Relaxed point defects in Al17O21N3 (P1)

Each is one defect in a periodic cell, named by the atoms that it adds and removes. Nearby atoms may have rearranged, and its site needn't be the most stable one. Unless it was free, the lattice is the bulk crystal's, which may come from another functional.

Hg in place of one Al atom (Al33HgN6O42, charge -1), loosely relaxed in r2SCAN:
82
Lattice="2.8381 -3.8657 -8.3717 5.5998 -7.9232 0.0009 -5.7124 -7.9225 -0.0019" pbc="T T T"
O 2.805 -17.725 -8.362
Al 2.785 -11.782 -8.365
O 5.623 -9.88 -8.323
O 2.843 -9.815 -8.328
O 2.852 -5.796 -8.337
O 2.817 -13.737 -8.246
O -0.025 -13.625 -8.215
O 5.618 -13.61 -8.222
Al -1.414 -13.866 -7.05
Al 1.348 -13.86 -7.006
Al 4.253 -13.86 -7.004
O -1.553 -11.829 -7.002
O 7.155 -11.833 -6.967
Al -0.027 -10.884 -7.009
Al 1.422 -5.919 -7.046
Al 2.799 -16.701 -6.879
O 1.383 -15.676 -6.853
O 1.512 -11.877 -6.929
O 4.081 -11.888 -6.922
Al 5.625 -10.904 -6.946
O 1.426 -7.75 -6.865
O 4.217 -15.677 -6.811
Al 2.864 -8.755 -6.844
O 4.295 -7.756 -6.787
O 2.885 -5.667 -5.916
O -0.038 -13.833 -5.662
O 0.015 -5.917 -5.662
Al 0.025 -15.837 -5.595
O 2.822 -13.738 -5.646
Al 0.023 -7.928 -5.648
Al 2.779 -11.868 -5.487
O -2.796 -9.921 -5.477
O -0.103 -9.872 -5.54
O 2.871 -9.93 -5.459
O 5.651 -9.876 -5.498
Al 2.836 -3.914 -5.52
O -1.492 -11.778 -4.194
O 4.179 -11.792 -4.183
O 4.532 -8.109 -4.191
O -1.424 -7.976 -4.162
N 1.292 -15.905 -4.134
Al 2.723 -14.831 -4.147
Al 0.005 -12.81 -4.129
N 1.502 -11.78 -4.14
Al -4.252 -9.874 -4.127
Al -1.439 -9.877 -4.14
Al 1.359 -9.924 -4.124
Al 4.267 -9.895 -4.137
N 1.059 -8.135 -4.149
Hg 2.697 -6.924 -4.121
Al 0.116 -4.903 -4.116
N 1.583 -3.846 -4.127
Al -0.042 -15.773 -2.775
O -2.815 -9.924 -2.787
O -0.101 -9.887 -2.815
O 2.848 -9.926 -2.804
O 5.633 -9.872 -2.83
O -0.025 -13.855 -2.655
O 2.772 -13.759 -2.654
Al 2.726 -11.833 -2.657
Al -0.069 -7.864 -2.742
O 0.015 -5.948 -2.636
Al 2.768 -3.87 -2.58
O 2.813 -5.66 -2.379
O -1.444 -4.046 -1.493
O -1.465 -11.915 -1.416
O 1.378 -11.93 -1.403
Al -0.053 -10.928 -1.365
Al 2.859 -8.783 -1.36
N -1.312 -7.808 -1.355
N 4.358 -7.78 -1.396
Al -0.047 -3.002 -1.401
Al 1.378 -13.759 -1.285
Al -2.807 -8.812 -1.341
O -4.332 -7.81 -1.333
O 1.307 -7.817 -1.311
Al -1.46 -5.897 -1.287
O 1.384 -3.961 -1.334
Al -1.529 -13.788 -1.222
Al 1.44 -5.791 -1.19
O -2.855 -6.01 -0.057
Al -0.117 -15.836 -0.021

Hg in place of one Al atom (Al33HgN6O42, charge +1, atomic moments summing to 1.5 μB), loosely relaxed in r2SCAN:
82
Lattice="2.8381 -3.8657 -8.3717 5.5998 -7.9232 0.0009 -5.7124 -7.9225 -0.0019" pbc="T T T"
Al -2.845 -11.792 -8.359
Al 2.773 -11.783 -8.354
O 5.674 -9.939 -8.365
O 2.815 -13.728 -8.253
O 2.854 -9.817 -8.332
O 2.846 -5.796 -8.324
O -0.039 -13.625 -8.215
O 5.6 -13.648 -8.209
Al 1.341 -13.867 -7.018
Al 4.236 -13.868 -6.996
O -1.556 -11.837 -6.985
O 7.155 -11.84 -6.977
Al -0.022 -10.892 -6.998
Al 4.299 -5.962 -7.045
Al 1.404 -5.924 -7.043
Al 2.781 -16.708 -6.893
O 1.368 -15.683 -6.876
O 1.512 -11.882 -6.924
O 4.085 -11.887 -6.92
Al 5.627 -10.911 -6.931
O 4.201 -15.69 -6.822
Al 2.867 -8.779 -6.849
O 1.439 -7.758 -6.81
O 4.286 -7.77 -6.764
O 2.861 -5.681 -5.902
O -0.052 -13.851 -5.655
O 2.825 -13.745 -5.655
Al -0.008 -7.935 -5.673
O 0.016 -5.932 -5.65
Al 0.027 -15.835 -5.609
Al 2.783 -11.882 -5.49
Al -2.869 -11.826 -5.522
O -2.79 -9.921 -5.481
O -0.083 -9.868 -5.53
O 5.637 -9.858 -5.489
O 2.867 -9.923 -5.444
N 1.313 -15.896 -4.165
Al 2.754 -14.82 -4.157
O -1.496 -11.778 -4.186
O 4.177 -11.785 -4.174
Al 1.387 -9.956 -4.16
N 1.112 -8.12 -4.173
O -1.368 -7.965 -4.166
Al 0.003 -12.813 -4.137
N 1.505 -11.8 -4.14
Al -4.24 -9.866 -4.143
Al -1.428 -9.872 -4.149
Al 4.265 -9.902 -4.123
O 4.505 -8.096 -4.126
Hg 2.765 -6.852 -4.131
Al 0.096 -4.895 -4.118
N 1.568 -3.837 -4.131
O -0.051 -9.824 -2.851
Al 0.053 -15.753 -2.814
O -2.807 -9.908 -2.804
O 2.839 -9.928 -2.805
O 5.629 -9.823 -2.795
Al 2.732 -11.847 -2.66
Al -0.074 -7.825 -2.716
O -0.059 -13.88 -2.649
O 2.763 -13.769 -2.645
Al -2.949 -11.772 -2.588
O 0.032 -5.948 -2.644
O 2.811 -5.666 -2.393
O -1.457 -11.879 -1.451
O -1.44 -4.048 -1.488
O 1.367 -11.928 -1.417
Al -0.039 -10.891 -1.383
Al -0.041 -3.005 -1.389
Al -1.498 -13.711 -1.251
Al 1.384 -13.743 -1.268
Al 2.765 -8.863 -1.341
Al -2.812 -8.817 -1.338
O -4.37 -7.819 -1.338
N -1.326 -7.8 -1.35
O 1.29 -7.824 -1.326
N 4.265 -7.797 -1.328
Al -1.471 -5.893 -1.271
O 1.394 -3.964 -1.333
Al 1.436 -5.793 -1.198
O -0.055 -13.88 -0.012
O -2.867 -6.014 -0.045

Hg in place of one Al atom (Al33HgN6O42, atomic moments summing to 0.8 μB), loosely relaxed in r2SCAN:
82
Lattice="2.8381 -3.8657 -8.3717 5.5998 -7.9232 0.0009 -5.7124 -7.9225 -0.0019" pbc="T T T"
O 2.799 -17.729 -8.366
Al 2.782 -11.786 -8.36
O 2.814 -13.735 -8.254
O 5.624 -9.874 -8.324
O 2.839 -9.818 -8.33
O 2.847 -5.798 -8.327
O -0.03 -13.625 -8.214
O 5.613 -13.623 -8.215
Al -1.417 -13.867 -7.054
Al 1.345 -13.861 -7.011
Al 4.245 -13.862 -7.007
O -1.561 -11.834 -6.988
O 7.153 -11.838 -6.96
Al -0.03 -10.886 -7.002
Al 1.414 -5.914 -7.047
Al 2.79 -16.702 -6.89
O 1.377 -15.677 -6.861
O 1.508 -11.878 -6.925
O 4.081 -11.889 -6.922
Al 5.624 -10.904 -6.948
Al 2.871 -8.768 -6.856
O 4.207 -15.679 -6.823
O 1.44 -7.751 -6.826
O 4.288 -7.757 -6.784
O 2.87 -5.682 -5.897
O -0.047 -13.844 -5.662
Al 0.003 -7.923 -5.679
O 0.019 -5.928 -5.652
Al 0.023 -15.844 -5.621
O 2.823 -13.747 -5.648
Al 2.779 -11.88 -5.492
Al -2.876 -11.829 -5.523
O -2.794 -9.91 -5.476
O -0.084 -9.853 -5.526
O 2.867 -9.924 -5.454
O 5.645 -9.873 -5.496
O -1.486 -11.776 -4.196
O 4.172 -11.796 -4.182
N 1.088 -8.131 -4.16
O 4.507 -8.109 -4.193
O -1.375 -7.965 -4.166
N 1.281 -15.906 -4.135
Al 2.729 -14.83 -4.148
Al 0.008 -12.82 -4.13
N 1.506 -11.799 -4.142
Al 1.383 -9.961 -4.141
Al -4.254 -9.878 -4.13
Al -1.44 -9.876 -4.143
Al 4.268 -9.915 -4.135
Hg 2.774 -6.877 -4.111
Al 0.104 -4.891 -4.116
N 1.583 -3.851 -4.127
Al -0.038 -15.779 -2.757
O -2.81 -9.912 -2.794
O 2.844 -9.921 -2.811
O 5.63 -9.87 -2.833
O -0.065 -9.843 -2.843
O -0.037 -13.864 -2.656
O 2.774 -13.766 -2.653
Al 2.726 -11.84 -2.654
Al -0.071 -7.84 -2.705
Al -2.95 -11.781 -2.581
O 0.029 -5.951 -2.643
O 2.8 -5.669 -2.384
O -1.442 -4.048 -1.491
O -1.464 -11.908 -1.442
O 1.372 -11.929 -1.41
Al -0.049 -10.916 -1.379
N 4.349 -7.783 -1.399
Al -0.048 -2.999 -1.396
Al 1.375 -13.758 -1.282
Al -2.813 -8.81 -1.336
Al 2.86 -8.797 -1.345
O -4.339 -7.812 -1.328
N -1.319 -7.805 -1.345
O 1.311 -7.817 -1.32
Al -1.47 -5.896 -1.278
O 1.386 -3.958 -1.335
Al -1.526 -13.787 -1.217
Al 1.434 -5.782 -1.175
Al 5.589 -7.913 -0.016
O -2.862 -6.007 -0.047
